Relaxed crystal structures

Zr3Mn8Zn (P3m1), relaxed in r2SCAN:
{"group": "P3m1", "cell": {"a": 5.182, "c": 8.238}, "sites": [["Zr", "1a", 0, 0, 0], ["Zr", "1a", 0, 0, 0.3636], ["Zr", "1b", "1/3", "2/3", 0.5196], ["Mn", "1c", "2/3", "1/3", 0.4355], ["Mn", "1c", "2/3", "1/3", 0.9368], ["Mn", "3d", 0.4954, 0.5046, 0.1879], ["Mn", "3d", 0.8376, 0.1624, 0.6896], ["Zn", "1b", "1/3", "2/3", 0.8824]]}

Zr2Mn3Ni4 (C2/m), relaxed in r2SCAN:
{"group": "C2/m", "cell": {"a": 4.798, "b": 8.566, "c": 6.395, "beta": 108.03}, "sites": [["Zr", "4i", 0.3728, 0, 0.7123], ["Mn", "2a", 0, 0, 0], ["Mn", "4e", 0.25, 0.25, 0], ["Ni", "8j", 0.137, 0.1673, 0.3425]]}

ZrMnAl (Amm2), relaxed in r2SCAN:
{"group": "Amm2", "cell": {"a": 8.558, "b": 5.341, "c": 9.063}, "sites": [["Zr", "4c", 0.1825, 0, 0], ["Zr", "4c", 0.3153, 0, 0.3308], ["Mn", "2a", 0, 0, 0.4956], ["Mn", "2b", 0.5, 0, 0.8309], ["Mn", "4d", 0, 0.2424, 0.2547], ["Al", "4c", 0.244, 0, 0.6664], ["Al", "4e", 0.5, 0.2429, 0.0756]]}

ZrMnNi (Amm2), relaxed in r2SCAN:
{"group": "Amm2", "cell": {"a": 8.221, "b": 5.125, "c": 8.672}, "sites": [["Zr", "4c", 0.1899, 0, 0], ["Zr", "4c", 0.3158, 0, 0.3326], ["Mn", "4c", 0.2632, 0, 0.6655], ["Mn", "4d", 0, 0.2472, 0.2579], ["Ni", "2a", 0, 0, 0.5084], ["Ni", "2b", 0.5, 0, 0.8398], ["Ni", "4e", 0.5, 0.2593, 0.5816]]}

Zr3Mn8Al (P3m1), relaxed in r2SCAN:
{"group": "P3m1", "cell": {"a": 5.165, "c": 8.228}, "sites": [["Zr", "1a", 0, 0, 0], ["Zr", "1a", 0, 0, 0.363], ["Zr", "1b", "1/3", "2/3", 0.5154], ["Mn", "1c", "2/3", "1/3", 0.4338], ["Mn", "1c", "2/3", "1/3", 0.9352], ["Mn", "3d", 0.4954, 0.5046, 0.1846], ["Mn", "3d", 0.8377, 0.1623, 0.6894], ["Al", "1b", "1/3", "2/3", 0.8782]]}

ZrTiMn4 (C2/m), relaxed in r2SCAN:
{"group": "C2/m", "cell": {"a": 8.752, "b": 5.193, "c": 8.153, "beta": 90.05}, "sites": [["Zr", "4i", 0.3415, 0, 0.076], ["Ti", "4i", 0.3452, 0, 0.437], ["Mn", "2a", 0, 0, 0], ["Mn", "2c", 0, 0, 0.5], ["Mn", "4i", 0.1728, 0, 0.7419], ["Mn", "8j", 0.0884, 0.2535, 0.2586]]}

Zr3TiMn8 (P3m1), relaxed in r2SCAN:
{"group": "P3m1", "cell": {"a": 5.185, "c": 8.28}, "sites": [["Zr", "1a", 0, 0, 0], ["Zr", "1a", 0, 0, 0.3666], ["Zr", "1b", "1/3", "2/3", 0.512], ["Ti", "1b", "1/3", "2/3", 0.8686], ["Mn", "1c", "2/3", "1/3", 0.4364], ["Mn", "1c", "2/3", "1/3", 0.9353], ["Mn", "3d", 0.4953, 0.5047, 0.1829], ["Mn", "3d", 0.8373, 0.1627, 0.69]]}

Zr2Ni4Zn3 (C2/m), relaxed in r2SCAN:
{"group": "C2/m", "cell": {"a": 4.801, "b": 8.389, "c": 6.462, "beta": 107.58}, "sites": [["Zr", "4i", 0.3663, 0, 0.7008], ["Zn", "2a", 0, 0, 0], ["Zn", "4e", 0.25, 0.25, 0], ["Ni", "8j", 0.1368, 0.1661, 0.3468]]}
